Relaxed crystal structures

CdZnTe2 (R3m), relaxed in HSE06+D3:
{"group": "R3m", "cell": {"a": 4.401, "c": 21.757}, "sites": [["Zn", "3a", 0, 0, 0], ["Cd", "3a", 0, 0, 0.5027], ["Te", "3a", 0, 0, 0.6303], ["Te", "3a", 0, 0, 0.1202]]}

Be2TeSe (R3m), relaxed in HSE06+D3:
{"group": "R3m", "cell": {"a": 3.761, "c": 18.411}, "sites": [["Be", "3a", 0, 0, 0], ["Be", "3a", 0, 0, 0.4882], ["Te", "3a", 0, 0, 0.6187], ["Se", "3a", 0, 0, 0.119]]}

BeAlAsTe (R3m), relaxed in HSE06+D3:
{"group": "R3m", "cell": {"a": 3.951, "c": 19.328}, "sites": [["Be", "3a", 0, 0, 0], ["Al", "3a", 0, 0, 0.488], ["Te", "3a", 0, 0, 0.6243], ["As", "3a", 0, 0, 0.1142]]}

YCuTe2 (R3m), relaxed in HSE06+D3:
{"group": "R3m", "cell": {"a": 4.225, "c": 21.399}, "sites": [["Y", "3a", 0, 0, 0], ["Cu", "3a", 0, 0, 0.1367], ["Te", "3a", 0, 0, 0.2547], ["Te", "3a", 0, 0, 0.7587]]}

Be2TeSe (Pna21), relaxed in HSE06+D3:
{"group": "Pna2_1", "cell": {"a": 6.477, "b": 7.479, "c": 6.178}, "sites": [["Se", "4a", 0.0783, 0.1261, 0], ["Te", "4a", 0.0868, 0.6239, 0.0006], ["Be", "4a", 0.0707, 0.1118, 0.359], ["Be", "4a", 0.0976, 0.6381, 0.3885]]}
